Relaxed structures from a DFT study of these cases:
- bis(cyclopentadienyl)cobalt adsorbed on a full inhibitor layer of aniline (bound by aniline → C6H6N* + ½ H2; 5.4 per nm²) on bare Cu(111)
- the reaction [C6H6N]* + CoCp2 → C5H5* + [C6H6N]Co(C5H5) (CoCp2 = bis(cyclopentadienyl)cobalt) at a full inhibitor layer of aniline (bound by aniline → C6H6N* + ½ H2; 5.4 per nm²) on bare Cu(111)
- the reaction CoCp2 → C10H9Co* + H* (by C-H scission; CoCp2 = bis(cyclopentadienyl)cobalt) at a full inhibitor layer of aniline (bound by aniline → C6H6N* + ½ H2; 5.4 per nm²) on bare Cu(111)
- the reaction CoCp2 → Co(C5H5)* + C5H5* (CoCp2 = bis(cyclopentadienyl)cobalt) at a full inhibitor layer of aniline (bound by aniline → C6H6N* + ½ H2; 5.4 per nm²) on bare Cu(111)
- bis(cyclopentadienyl)cobalt adsorbed on a full inhibitor layer of aniline (bound by aniline → C6H6N* + ½ H2; 5.4 per nm²), less one molecule per cell, on bare Cu(111)
- the reaction CoCp2 → C10H9Co* + H* (by C-H scission; CoCp2 = bis(cyclopentadienyl)cobalt) at a full inhibitor layer of aniline (bound by aniline → C6H6N* + ½ H2; 5.4 per nm²), less one molecule per cell, on bare Cu(111)
- the reaction [C6H6N]* + CoCp2 → C5H5* + [C6H6N]Co(C5H5) (CoCp2 = bis(cyclopentadienyl)cobalt) at a full inhibitor layer of aniline (bound by aniline → C6H6N* + ½ H2; 5.4 per nm²), less one molecule per cell, on bare Cu(111)
- the reaction CoCp2 → Co(C5H5)* + C5H5* (CoCp2 = bis(cyclopentadienyl)cobalt) at a full inhibitor layer of aniline (bound by aniline → C6H6N* + ½ H2; 5.4 per nm²), less one molecule per cell, on bare Cu(111)

They can include metastable forms and reference structures, such as a clean host or a free molecule. Learned potentials proposed many of the starting structures, and made any amorphous part.

A slab (C58CoCu108H58N8, net moment 0.7 μB), relaxed in r2SCAN+rVV10 with the first 54 atoms held:
233
Lattice="13.0813 0 0 -6.5407 11.3288 0 0 0 32.5" pbc="T T F"
Cu 2.907 0 6
Cu 7.267 0 6
Cu 11.628 0 6
Cu 0.727 1.259 6
Cu 5.087 1.259 6
Cu 9.448 1.259 6
Cu -1.454 2.518 6
Cu 2.907 2.518 6
Cu 7.267 2.518 6
Cu 0.727 3.776 6
Cu 5.087 3.776 6
Cu 9.448 3.776 6
Cu -1.454 5.035 6
Cu 2.907 5.035 6
Cu 7.267 5.035 6
Cu -3.634 6.294 6
Cu 0.727 6.294 6
Cu 5.087 6.294 6
Cu -1.454 7.553 6
Cu 2.907 7.553 6
Cu 7.267 7.553 6
Cu -3.634 8.811 6
Cu 0.727 8.811 6
Cu 5.087 8.811 6
Cu -5.814 10.07 6
Cu -1.453 10.07 6
Cu 2.907 10.07 6
Cu 1.454 0 8.056
Cu 5.814 0 8.056
Cu 10.174 0 8.056
Cu -0.727 1.259 8.056
Cu 3.634 1.259 8.056
Cu 7.994 1.259 8.056
Cu 1.454 2.518 8.056
Cu 5.814 2.518 8.056
Cu 10.174 2.518 8.056
Cu -0.727 3.776 8.056
Cu 3.634 3.776 8.056
Cu 7.994 3.776 8.056
Cu -2.907 5.035 8.056
Cu 1.454 5.035 8.056
Cu 5.814 5.035 8.056
Cu -0.727 6.294 8.056
Cu 3.634 6.294 8.056
Cu 7.994 6.294 8.056
Cu -2.907 7.553 8.056
Cu 1.454 7.553 8.056
Cu 5.814 7.553 8.056
Cu -5.087 8.811 8.056
Cu -0.727 8.811 8.056
Cu 3.634 8.811 8.056
Cu -2.907 10.07 8.056
Cu 1.454 10.07 8.056
Cu 5.814 10.07 8.056
Cu 8.681 0.004 10.064
Cu 6.529 1.211 10.091
Cu 2.171 1.281 10.141
Cu 10.897 1.258 10.099
Cu 4.347 2.501 10.084
Cu 8.715 2.523 10.084
Cu 6.49 3.749 10.094
Cu 10.895 3.746 10.091
Cu 2.183 3.779 10.108
Cu 0.017 5.046 10.078
Cu 4.327 5.006 10.132
Cu 8.744 4.998 10.13
Cu -2.226 6.278 10.093
Cu 2.193 6.319 10.121
Cu 6.562 6.274 10.088
Cu 0.027 7.546 10.131
Cu 4.369 7.541 10.078
Cu -2.193 8.793 10.071
Cu 2.173 8.802 10.078
Cu -0.04 10.045 10.133
Cu 4.387 10.041 10.065
Cu -4.353 10.056 10.114
Cu -6.519 11.321 10.097
Cu -2.229 11.306 10.127
Cu -0.024 2.474 10.161
Cu 8.721 7.546 10.156
Cu 6.538 8.746 10.167
Cu -1.432 5.039 12.021
Cu -1.439 7.501 12.033
Cu 2.92 10.162 11.976
Cu 11.633 0.01 12.064
Cu 5.086 1.216 12.063
Cu 9.416 1.228 12.083
Cu 7.254 2.447 12.066
Cu 0.715 3.761 12.069
Cu 7.254 4.926 12.053
Cu 5.123 6.25 12.051
Cu 3.027 7.664 12.129
Cu 7.26 10.015 12.072
Cu 2.823 0.075 12.202
Cu -1.454 2.533 12.245
Cu 2.955 2.602 12.163
Cu 5.111 3.739 12.241
Cu 9.431 3.666 12.23
Cu 2.851 5.161 12.176
Cu 9.436 6.213 12.242
Cu 0.709 6.3 12.241
Cu -3.615 8.793 12.175
Cu 0.793 8.802 12.178
Cu 5.151 8.821 12.236
Cu -1.553 10.033 12.155
Cu 0.677 11.309 12.24
Cu 0.693 1.239 12.288
Cu 7.277 7.436 12.297
N 3.935 3.306 13.823
N 1.906 5.981 13.827
N 3.885 8.604 13.781
N -2.623 9.377 13.846
N 0.55 10.062 13.776
N 1.832 0.753 13.899
N 10.769 3.306 13.871
N 8.377 6.751 13.898
H 7.315 4.227 13.956
H -1.519 6.885 13.955
H 2.347 6.872 14.05
H 3.392 9.478 13.974
H -0.349 9.617 13.965
H 3.485 4.186 14.073
H -2.345 4.311 14.055
H 7.162 9.664 14.096
H 2.288 1.616 14.188
H -4.298 7.615 14.25
H -3.057 10.235 14.182
H 5.078 0.859 14.254
H 0.761 3.566 14.265
H 11.61 0.787 14.386
H 5.138 6.267 14.356
H 8.351 0.972 14.553
C 7.615 4.641 14.926
C -1.684 7.368 14.925
C 4.323 2.731 15.039
C 8.153 5.93 15.013
C 4.288 8.135 15.039
C -2.252 8.647 14.988
C -5.62 10.116 15.048
C 1.528 0.048 15.067
C 4.906 1.464 15.148
C 10.903 2.69 15.12
C 1.566 5.411 15.057
C 1.069 10.345 15.054
C 0.987 4.144 15.165
C 4.908 6.896 15.22
C 8.21 0.242 15.349
C 11.379 1.381 15.272
H 7.022 2.851 15.923
H 0.398 8.481 15.88
C 7.434 3.844 16.044
H -0.91 5.676 15.972
H 3.577 9.893 16.048
C -1.342 6.663 16.066
H 6.774 8.425 16.147
C 0.847 9.44 16.102
C 4.109 3.455 16.223
H 3.643 4.429 16.166
H 10.245 4.43 16.193
C 1.834 6.116 16.244
H 2.285 7.098 16.187
C 4.034 8.92 16.174
C 7.226 9.404 16.21
C 1.864 0.578 16.327
C 10.632 3.423 16.287
C 8.49 6.385 16.299
C -2.462 9.186 16.267
C 5.285 0.964 16.387
H 2.343 1.547 16.381
C 0.683 3.611 16.406
H -4.169 7.374 16.41
H -2.914 10.165 16.354
H -0.803 11.314 16.45
C 11.613 0.853 16.531
H 0.234 2.632 16.461
C 5.231 6.455 16.493
H 5.712 5.497 16.609
H 5.462 11.178 16.616
C 8.513 0.575 16.66
H 8.923 1.551 16.868
C 7.764 4.317 17.31
C -1.549 7.215 17.325
C 4.517 2.967 17.449
C 8.293 5.597 17.423
C -2.115 8.48 17.41
C 4.346 8.467 17.444
C 1.162 9.774 17.408
C -5.527 9.944 17.45
C 5.113 1.715 17.544
C 10.869 2.892 17.545
C 1.525 5.578 17.481
C -4.949 11.207 17.493
C 0.938 4.322 17.574
C 4.943 7.223 17.616
C 11.374 1.604 17.679
C 1.719 11.016 17.699
H 7.62 3.687 18.18
H -1.28 6.658 18.214
H 0.967 9.054 18.197
H 4.385 3.593 18.327
H 4.126 9.102 18.295
H 1.849 0.328 18.446
H 10.659 3.501 18.418
H 8.572 5.996 18.393
H 1.739 6.158 18.374
H -2.3 8.922 18.381
H 7.346 9.382 18.353
H 5.47 1.337 18.494
H 0.66 3.904 18.534
H 5.202 6.858 18.603
H 11.567 1.177 18.657
H 1.958 11.293 18.72
H 2.526 2.464 19.133
H -2.494 11.005 19.075
C -2.541 10.884 20.146
C 2.374 2.406 20.201
H 0.445 1.285 20.361
H -4.43 9.718 20.426
H 5.85 0.606 20.841
C 1.261 1.79 20.855
C -3.567 10.195 20.863
H 4.158 3.489 21.008
C 4.96 0.046 21.083
C 3.233 2.964 21.193
Co 3.07 0.888 21.38
C 1.482 1.881 22.247
C -3.299 10.354 22.242
C -2.067 11.085 22.378
C 2.711 2.599 22.457
H 0.855 1.467 23.022
H -3.911 9.999 23.057
H 4.936 0.04 23.311
H 3.153 2.818 23.417

A slab (C58CoCu108H58N8, net moment 0.7 μB), relaxed in r2SCAN+rVV10 with the first 54 atoms held:
233
Lattice="13.0813 0 0 -6.5407 11.3288 0 0 0 32.5" pbc="T T F"
Cu 2.907 0 6
Cu 7.267 0 6
Cu 11.628 0 6
Cu 0.727 1.259 6
Cu 5.087 1.259 6
Cu 9.448 1.259 6
Cu -1.454 2.518 6
Cu 2.907 2.518 6
Cu 7.267 2.518 6
Cu 0.727 3.776 6
Cu 5.087 3.776 6
Cu 9.448 3.776 6
Cu -1.454 5.035 6
Cu 2.907 5.035 6
Cu 7.267 5.035 6
Cu -3.634 6.294 6
Cu 0.727 6.294 6
Cu 5.087 6.294 6
Cu -1.454 7.553 6
Cu 2.907 7.553 6
Cu 7.267 7.553 6
Cu -3.634 8.811 6
Cu 0.727 8.811 6
Cu 5.087 8.811 6
Cu -5.814 10.07 6
Cu -1.453 10.07 6
Cu 2.907 10.07 6
Cu 1.454 0 8.056
Cu 5.814 0 8.056
Cu 10.174 0 8.056
Cu -0.727 1.259 8.056
Cu 3.634 1.259 8.056
Cu 7.994 1.259 8.056
Cu 1.454 2.518 8.056
Cu 5.814 2.518 8.056
Cu 10.174 2.518 8.056
Cu -0.727 3.776 8.056
Cu 3.634 3.776 8.056
Cu 7.994 3.776 8.056
Cu -2.907 5.035 8.056
Cu 1.454 5.035 8.056
Cu 5.814 5.035 8.056
Cu -0.727 6.294 8.056
Cu 3.634 6.294 8.056
Cu 7.994 6.294 8.056
Cu -2.907 7.553 8.056
Cu 1.454 7.553 8.056
Cu 5.814 7.553 8.056
Cu -5.087 8.811 8.056
Cu -0.727 8.811 8.056
Cu 3.634 8.811 8.056
Cu -2.907 10.07 8.056
Cu 1.454 10.07 8.056
Cu 5.814 10.07 8.056
Cu 8.681 0.004 10.063
Cu 6.528 1.213 10.089
Cu 2.171 1.284 10.142
Cu 10.898 1.257 10.099
Cu 4.346 2.504 10.088
Cu 8.715 2.523 10.086
Cu 10.894 3.746 10.092
Cu 2.183 3.78 10.112
Cu 6.488 3.751 10.096
Cu 0.016 5.046 10.078
Cu 4.326 5.006 10.138
Cu 8.744 4.997 10.133
Cu -2.227 6.278 10.095
Cu 2.192 6.319 10.126
Cu 6.561 6.274 10.09
Cu 0.026 7.546 10.132
Cu 4.369 7.541 10.08
Cu -2.193 8.791 10.069
Cu 2.172 8.801 10.079
Cu -0.04 10.045 10.129
Cu 4.388 10.04 10.065
Cu -4.353 10.056 10.114
Cu -6.518 11.321 10.098
Cu -2.229 11.308 10.125
Cu -0.024 2.475 10.161
Cu 8.72 7.543 10.157
Cu 6.539 8.746 10.168
Cu -1.432 5.041 12.023
Cu -1.443 7.501 12.037
Cu 2.919 10.161 11.975
Cu 11.633 0.009 12.064
Cu 5.083 1.218 12.063
Cu 9.417 1.226 12.083
Cu 7.254 2.45 12.066
Cu 0.715 3.762 12.072
Cu 7.255 4.928 12.056
Cu 5.122 6.25 12.056
Cu 3.026 7.664 12.132
Cu -1.556 10.032 12.145
Cu 7.261 10.015 12.075
Cu 2.824 0.076 12.198
Cu -1.454 2.533 12.243
Cu 2.959 2.611 12.175
Cu 9.43 3.664 12.239
Cu 2.846 5.163 12.188
Cu 9.435 6.211 12.248
Cu 0.704 6.303 12.245
Cu -3.618 8.787 12.172
Cu 0.789 8.803 12.178
Cu 5.153 8.82 12.234
Cu 0.676 11.314 12.226
Cu 0.692 1.242 12.285
Cu 5.113 3.741 12.252
Cu 7.277 7.434 12.302
N 3.956 3.315 13.843
N 1.888 5.993 13.837
N 3.891 8.604 13.778
N -2.625 9.37 13.836
N 0.539 10.074 13.758
N 1.832 0.748 13.887
N 10.761 3.32 13.863
N 8.378 6.743 13.907
H 7.306 4.227 13.966
H -2.334 4.325 14.047
H -1.528 6.87 13.999
H 3.406 9.483 13.972
H -0.367 9.647 13.955
H 3.501 4.19 14.097
H 2.334 6.882 14.058
H 7.17 9.647 14.114
H 5.176 0.901 14.249
H 2.288 1.611 14.177
H -3.055 10.233 14.162
H 0.705 3.596 14.278
H -4.296 7.608 14.258
H 11.609 0.804 14.388
H 5.111 6.248 14.356
H 8.313 0.996 14.549
C 7.601 4.64 14.938
C 8.144 5.927 15.024
C -1.692 7.376 14.957
C 4.293 8.132 15.035
C -2.255 8.659 14.989
C 1.074 10.349 15.032
C 1.525 0.051 15.061
C 4.324 2.72 15.059
C 10.89 2.705 15.115
C 1.549 5.424 15.069
C -5.616 10.117 15.059
C 4.935 1.465 15.154
C 0.956 4.164 15.178
C 4.894 6.885 15.218
C 8.197 0.252 15.336
C 11.371 1.398 15.272
H 0.45 8.46 15.835
H 6.989 2.855 15.937
H 3.616 9.906 16.038
C 7.408 3.845 16.056
H -0.933 5.707 16.055
C -1.356 6.7 16.118
C 0.886 9.423 16.066
H 3.574 4.372 16.21
H 10.219 4.444 16.179
H 2.3 7.096 16.2
H 6.784 8.442 16.188
C 4.055 8.925 16.168
C 7.233 9.424 16.234
C 1.856 0.602 16.311
C 4.05 3.402 16.256
C 10.612 3.44 16.279
C 1.838 6.12 16.256
C 8.475 6.384 16.312
C -2.459 9.234 16.252
H -2.904 10.217 16.314
C 5.26 0.928 16.392
H 2.328 1.574 16.351
C 0.678 3.62 16.42
H -4.181 7.372 16.425
H -0.803 11.29 16.441
C 11.605 0.876 16.534
H 0.228 2.642 16.475
C 5.206 6.439 16.492
C 8.512 0.571 16.648
H 5.665 5.47 16.611
H 5.462 11.204 16.622
H 8.906 1.553 16.865
C 7.729 4.321 17.323
C 8.261 5.599 17.435
C -1.553 7.292 17.361
C 4.361 8.47 17.439
C -2.101 8.567 17.413
C 1.223 9.74 17.369
C 4.381 2.866 17.487
C 10.85 2.914 17.538
C 1.556 5.57 17.496
C -5.522 9.985 17.466
C -4.95 11.251 17.489
C 4.989 1.619 17.567
C 0.973 4.312 17.59
C 4.935 7.216 17.613
C 11.362 1.629 17.678
C 1.755 10.99 17.675
H 1.077 8.997 18.145
H 7.569 3.697 18.195
H -1.29 6.749 18.262
H 4.156 9.111 18.289
H 1.841 0.406 18.429
H 4.159 3.437 18.383
H 10.635 3.525 18.409
H 8.52 6 18.41
H 1.808 6.135 18.388
H -2.258 9.06 18.366
H 7.352 9.438 18.38
H 5.261 1.191 18.526
H 0.746 3.867 18.552
H 5.186 6.848 18.601
H 11.568 1.212 18.658
H 2.009 11.251 18.696
H -0.508 10.453 19.576
H -3.429 7.501 19.808
H -3.773 10.159 19.765
H -0.08 7.825 19.879
C -0.391 9.936 20.516
C -3.699 9.545 20.649
C -3.534 8.139 20.671
C -0.148 8.552 20.673
Co -1.935 9.115 21.613
C -0.453 10.532 21.824
H 5.907 0.247 22.028
C -3.397 7.751 22.035
C -3.751 10.015 22.007
C -0.131 8.278 22.074
H -3.866 11.044 22.31
H -3.208 6.749 22.388
H -0.012 7.304 22.523
C -0.253 9.514 22.784
C -3.593 8.904 22.863
H -3.552 8.925 23.94
H -0.272 9.632 23.856

A slab (C52CoCu108H52N7, net moment 0.7 μB), relaxed in r2SCAN+rVV10 with the first 54 atoms held:
220
Lattice="13.0813 0 0 -6.5407 11.3288 0 0 0 30" pbc="T T F"
Cu 2.907 0 6
Cu 7.267 0 6
Cu 11.628 0 6
Cu 0.727 1.259 6
Cu 5.087 1.259 6
Cu 9.448 1.259 6
Cu -1.454 2.518 6
Cu 2.907 2.518 6
Cu 7.267 2.518 6
Cu 0.727 3.776 6
Cu 5.087 3.776 6
Cu 9.448 3.776 6
Cu -1.454 5.035 6
Cu 2.907 5.035 6
Cu 7.267 5.035 6
Cu -3.634 6.294 6
Cu 0.727 6.294 6
Cu 5.087 6.294 6
Cu -1.454 7.553 6
Cu 2.907 7.553 6
Cu 7.267 7.553 6
Cu -3.634 8.811 6
Cu 0.727 8.811 6
Cu 5.087 8.811 6
Cu -5.814 10.07 6
Cu -1.453 10.07 6
Cu 2.907 10.07 6
Cu 1.454 0 8.056
Cu 5.814 0 8.056
Cu 10.174 0 8.056
Cu -0.727 1.259 8.056
Cu 3.634 1.259 8.056
Cu 7.994 1.259 8.056
Cu 1.454 2.518 8.056
Cu 5.814 2.518 8.056
Cu 10.174 2.518 8.056
Cu -0.727 3.776 8.056
Cu 3.634 3.776 8.056
Cu 7.994 3.776 8.056
Cu -2.907 5.035 8.056
Cu 1.454 5.035 8.056
Cu 5.814 5.035 8.056
Cu -0.727 6.294 8.056
Cu 3.634 6.294 8.056
Cu 7.994 6.294 8.056
Cu -2.907 7.553 8.056
Cu 1.454 7.553 8.056
Cu 5.814 7.553 8.056
Cu -5.087 8.811 8.056
Cu -0.727 8.811 8.056
Cu 3.634 8.811 8.056
Cu -2.907 10.07 8.056
Cu 1.454 10.07 8.056
Cu 5.814 10.07 8.056
Cu 8.685 -0.001 10.069
Cu 6.534 1.21 10.097
Cu 10.892 1.232 10.074
Cu 2.174 1.279 10.142
Cu -0.002 2.473 10.111
Cu 4.347 2.501 10.087
Cu 8.713 2.514 10.065
Cu 6.489 3.748 10.096
Cu 2.178 3.778 10.112
Cu 10.907 3.753 10.071
Cu 4.323 5.002 10.136
Cu 8.731 5.029 10.092
Cu 0.006 5.056 10.092
Cu -2.219 6.279 10.107
Cu 2.189 6.317 10.129
Cu 6.554 6.28 10.088
Cu 4.363 7.538 10.084
Cu 0.028 7.551 10.145
Cu -2.187 8.79 10.078
Cu 2.177 8.801 10.093
Cu -0.033 10.048 10.139
Cu 4.388 10.033 10.078
Cu -4.353 10.057 10.114
Cu -6.523 11.318 10.1
Cu -2.226 11.303 10.129
Cu -4.357 7.552 10.165
Cu 6.535 8.744 10.166
Cu 7.259 4.94 12.037
Cu 2.93 10.161 11.994
Cu 11.623 0.003 12.091
Cu 5.098 1.216 12.062
Cu 9.451 1.269 12.095
Cu 7.286 2.461 12.065
Cu 11.601 2.489 12.121
Cu 0.676 3.738 12.052
Cu 9.464 3.727 12.101
Cu -1.477 4.986 12.085
Cu 5.116 6.238 12.054
Cu -1.431 7.488 12.056
Cu 7.254 10.011 12.069
Cu 2.813 0.087 12.2
Cu 2.962 2.6 12.172
Cu 2.825 5.131 12.178
Cu 0.701 6.295 12.249
Cu 3.016 7.642 12.153
Cu -3.606 8.808 12.183
Cu 0.796 8.811 12.201
Cu 5.146 8.8 12.249
Cu -1.523 10.03 12.157
Cu 0.708 11.321 12.238
Cu 0.667 1.243 12.284
Cu 5.118 3.734 12.254
Cu 9.452 6.236 12.255
Cu 7.284 7.43 12.302
N 3.958 3.308 13.847
N 3.944 8.446 13.821
N -2.599 9.472 13.821
N 0.678 10.118 13.816
N 1.8 0.781 13.889
H 7.513 4.207 13.883
N 1.848 5.889 13.857
N 8.401 6.787 13.909
H -1.592 6.94 14.047
H 0.358 3.638 14.067
H 3.476 4.168 14.105
H 2.35 6.729 14.137
H 3.467 9.315 14.06
H -0.222 9.711 14.07
H 7.156 9.673 14.086
H -3.024 10.345 14.13
H 5.38 1.003 14.216
H 2.246 1.648 14.182
H 5.222 6.076 14.265
H -4.324 7.666 14.28
H 8.899 0.822 14.37
C 7.862 4.578 14.853
C 0.626 4.112 15.016
C 1.385 5.289 15.027
C 8.293 5.903 14.991
C -1.699 7.493 14.987
C 4.366 7.906 15.045
C -2.226 8.789 14.99
C -5.65 10.139 15.039
C 1.321 10.384 15.036
C 1.466 0.086 15.057
C 5.081 1.524 15.13
C 4.357 2.718 15.055
C 8.688 0.171 15.218
C 4.996 6.663 15.159
H 7.475 2.684 15.76
C 7.827 3.696 15.92
H 0.427 8.696 16.026
H -0.442 2.641 16.123
H -1.037 5.818 16.124
H 6.815 8.419 16.138
H 3.72 9.627 16.148
C 0.162 3.54 16.187
H 3.448 4.263 16.239
C -1.381 6.841 16.166
C 4.14 8.635 16.223
C -2.409 9.405 16.238
C 7.223 9.418 16.201
C 1.034 9.584 16.156
C 1.769 0.636 16.316
C 4.015 3.343 16.266
C 1.682 5.86 16.279
C 8.646 6.317 16.286
H 2.272 6.77 16.321
H -2.835 10.398 16.274
H 6.032 0.084 16.388
C 5.463 1 16.357
H 2.218 1.62 16.369
C 5.36 6.166 16.403
H -4.116 7.339 16.444
C 9.143 0.519 16.483
H 5.863 5.212 16.462
H 9.745 1.413 16.597
C 8.208 4.116 17.19
C 0.466 4.112 17.42
C 8.609 5.438 17.358
C -1.537 7.477 17.393
C -2.059 8.765 17.417
C -5.528 9.963 17.439
C 1.467 9.953 17.418
C 5.133 1.64 17.547
C 4.404 2.821 17.488
C 1.238 5.27 17.451
C 4.466 8.116 17.464
C -4.995 11.245 17.482
C 5.078 6.872 17.567
C 2.243 11.096 17.598
H 12.346 1.195 17.846
H 8.168 3.426 18.026
H 0.101 3.661 18.332
H 8.901 5.803 18.338
H -1.278 6.96 18.31
H 4.252 8.708 18.349
H 1.197 9.333 18.267
H 7.413 9.379 18.341
H 1.821 0.363 18.431
H 4.14 3.358 18.395
H 1.49 5.737 18.398
H -2.21 9.285 18.357
H 5.454 1.222 18.495
H 5.357 6.461 18.53
H 9.111 0.063 18.587
C 11.748 1.218 18.745
H 10.839 3.251 18.751
C 10.965 2.289 19.224
H 1.848 2.515 19.46
H 5.625 10.525 19.596
C 11.66 0.144 19.693
C 1.327 2.445 20.403
C 10.412 1.89 20.484
Co -0.631 1.791 20.609
H 0.365 4.444 20.6
C 10.788 0.539 20.74
H 1.722 0.332 21.035
C 0.548 3.46 21.001
H 9.787 2.505 21.115
C 1.251 1.282 21.239
H 3.989 11.289 21.612
C -0.024 2.92 22.2
C 0.464 1.596 22.379
H -0.695 3.442 22.865
H 0.204 0.924 23.181

A slab (C52CoCu108H52N7, net moment 0.7 μB), relaxed in r2SCAN+rVV10 with the first 54 atoms held:
220
Lattice="13.0813 0 0 -6.5407 11.3288 0 0 0 30" pbc="T T F"
Cu 2.907 0 6
Cu 7.267 0 6
Cu 11.628 0 6
Cu 0.727 1.259 6
Cu 5.087 1.259 6
Cu 9.448 1.259 6
Cu -1.454 2.518 6
Cu 2.907 2.518 6
Cu 7.267 2.518 6
Cu 0.727 3.776 6
Cu 5.087 3.776 6
Cu 9.448 3.776 6
Cu -1.454 5.035 6
Cu 2.907 5.035 6
Cu 7.267 5.035 6
Cu -3.634 6.294 6
Cu 0.727 6.294 6
Cu 5.087 6.294 6
Cu -1.454 7.553 6
Cu 2.907 7.553 6
Cu 7.267 7.553 6
Cu -3.634 8.811 6
Cu 0.727 8.811 6
Cu 5.087 8.811 6
Cu -5.814 10.07 6
Cu -1.453 10.07 6
Cu 2.907 10.07 6
Cu 1.454 0 8.056
Cu 5.814 0 8.056
Cu 10.174 0 8.056
Cu -0.727 1.259 8.056
Cu 3.634 1.259 8.056
Cu 7.994 1.259 8.056
Cu 1.454 2.518 8.056
Cu 5.814 2.518 8.056
Cu 10.174 2.518 8.056
Cu -0.727 3.776 8.056
Cu 3.634 3.776 8.056
Cu 7.994 3.776 8.056
Cu -2.907 5.035 8.056
Cu 1.454 5.035 8.056
Cu 5.814 5.035 8.056
Cu -0.727 6.294 8.056
Cu 3.634 6.294 8.056
Cu 7.994 6.294 8.056
Cu -2.907 7.553 8.056
Cu 1.454 7.553 8.056
Cu 5.814 7.553 8.056
Cu -5.087 8.811 8.056
Cu -0.727 8.811 8.056
Cu 3.634 8.811 8.056
Cu -2.907 10.07 8.056
Cu 1.454 10.07 8.056
Cu 5.814 10.07 8.056
Cu 8.685 0 10.07
Cu 6.534 1.211 10.098
Cu 10.891 1.232 10.075
Cu 2.174 1.28 10.142
Cu -0.002 2.474 10.112
Cu 4.346 2.501 10.088
Cu 8.713 2.515 10.067
Cu 6.489 3.748 10.097
Cu 2.177 3.779 10.112
Cu 10.906 3.754 10.073
Cu 4.322 5.002 10.138
Cu 8.73 5.029 10.093
Cu 0.005 5.057 10.093
Cu -2.219 6.28 10.108
Cu 2.189 6.318 10.13
Cu 6.553 6.28 10.089
Cu 4.363 7.538 10.085
Cu 0.028 7.552 10.147
Cu -2.187 8.791 10.079
Cu 2.176 8.802 10.094
Cu -0.033 10.049 10.142
Cu 4.388 10.034 10.079
Cu -4.353 10.058 10.115
Cu -6.523 11.319 10.1
Cu -2.226 11.304 10.13
Cu -4.358 7.553 10.165
Cu 6.535 8.745 10.167
Cu 7.258 4.94 12.04
Cu 2.93 10.162 11.995
Cu 11.623 0.004 12.092
Cu 5.098 1.217 12.064
Cu 9.451 1.27 12.097
Cu 7.286 2.462 12.067
Cu 11.601 2.49 12.122
Cu 0.675 3.739 12.052
Cu 9.464 3.729 12.103
Cu -1.477 4.987 12.087
Cu 5.114 6.238 12.056
Cu -1.431 7.49 12.058
Cu 7.253 10.012 12.069
Cu 2.813 0.087 12.2
Cu 2.96 2.602 12.173
Cu 2.823 5.131 12.181
Cu 3.014 7.641 12.154
Cu -3.606 8.808 12.183
Cu 0.796 8.813 12.205
Cu 5.145 8.801 12.248
Cu -1.523 10.032 12.16
Cu 0.707 11.321 12.241
Cu 0.667 1.245 12.283
Cu 5.117 3.735 12.255
Cu 9.451 6.237 12.256
Cu 0.699 6.295 12.252
Cu 7.282 7.431 12.301
N 3.957 3.309 13.848
N 3.94 8.446 13.818
N -2.6 9.471 13.823
N 0.678 10.121 13.821
N 1.8 0.781 13.886
H 7.51 4.208 13.889
N 1.841 5.888 13.861
N 8.397 6.79 13.909
H -1.6 6.935 14.047
H 0.354 3.635 14.075
H 3.475 4.17 14.105
H 2.342 6.729 14.141
H 3.461 9.314 14.057
H -0.222 9.714 14.076
H 7.144 9.678 14.079
H -3.026 10.344 14.132
H 5.377 1.003 14.22
H 2.248 1.646 14.181
H 5.217 6.076 14.269
H -4.327 7.669 14.278
H 8.898 0.828 14.369
C 7.857 4.583 14.859
C 0.623 4.11 15.023
C 1.379 5.288 15.032
C 8.288 5.908 14.993
C -1.703 7.489 14.986
C 4.36 7.908 15.044
C -2.227 8.787 14.991
C -5.656 10.141 15.032
C 1.32 10.391 15.04
C 1.464 0.085 15.053
C 5.077 1.525 15.133
C 4.355 2.72 15.057
C 8.688 0.179 15.219
C 4.991 6.666 15.162
H 7.466 2.693 15.773
C 7.818 3.705 15.929
H 0.426 8.707 16.037
H -0.444 2.64 16.133
H -1.042 5.813 16.121
H 6.806 8.419 16.128
H 3.712 9.631 16.143
C 0.159 3.539 16.195
H 3.446 4.267 16.238
C -1.383 6.837 16.165
C 4.133 8.639 16.22
C -2.407 9.402 16.239
C 7.217 9.417 16.193
C 1.033 9.596 16.164
C 1.769 0.631 16.313
C 4.012 3.346 16.267
C 1.677 5.86 16.283
C 8.639 6.326 16.287
H 2.265 6.772 16.324
H -2.831 10.396 16.276
H 6.025 0.086 16.393
C 5.458 1.003 16.361
H 2.22 1.615 16.367
C 5.353 6.171 16.407
H -4.122 7.349 16.442
C 9.146 0.529 16.483
H 5.856 5.218 16.469
H 9.749 1.424 16.595
C 8.197 4.129 17.199
C 0.462 4.113 17.427
C 8.597 5.452 17.363
C -1.535 7.473 17.392
C -2.055 8.761 17.417
C -5.529 9.956 17.431
C 1.469 9.967 17.424
C 5.127 1.643 17.55
C 4.4 2.826 17.49
C 1.233 5.272 17.456
C 4.458 8.124 17.463
C -4.994 11.238 17.477
C 5.071 6.881 17.569
C 2.247 11.11 17.6
H 12.339 1.197 17.857
H 8.154 3.443 18.037
H 0.096 3.665 18.34
H 8.888 5.821 18.342
H -1.275 6.955 18.308
H 4.244 8.718 18.346
H 1.198 9.351 18.275
H 7.413 9.368 18.331
H 1.824 0.353 18.427
H 4.137 3.364 18.395
H 1.485 5.742 18.402
H -2.203 9.282 18.358
H 5.447 1.226 18.498
H 5.35 6.473 18.534
H 9.117 0.079 18.588
C 11.756 1.207 18.765
H 10.835 3.237 18.802
C 10.967 2.269 19.262
H 1.851 2.491 19.422
H 5.636 10.494 19.571
C 11.673 0.112 19.69
C 1.352 2.411 20.376
C 10.451 1.858 20.529
Co -0.592 1.756 20.614
H 0.403 4.414 20.616
C 10.836 0.5 20.762
H 1.774 0.295 20.984
C 0.594 3.426 21.005
C 1.306 1.242 21.209
H 9.843 2.462 21.186
H 4.056 11.241 21.634
C 0.039 2.871 22.2
C 0.535 1.541 22.357
H -0.622 3.382 22.883
H 0.288 0.861 23.156
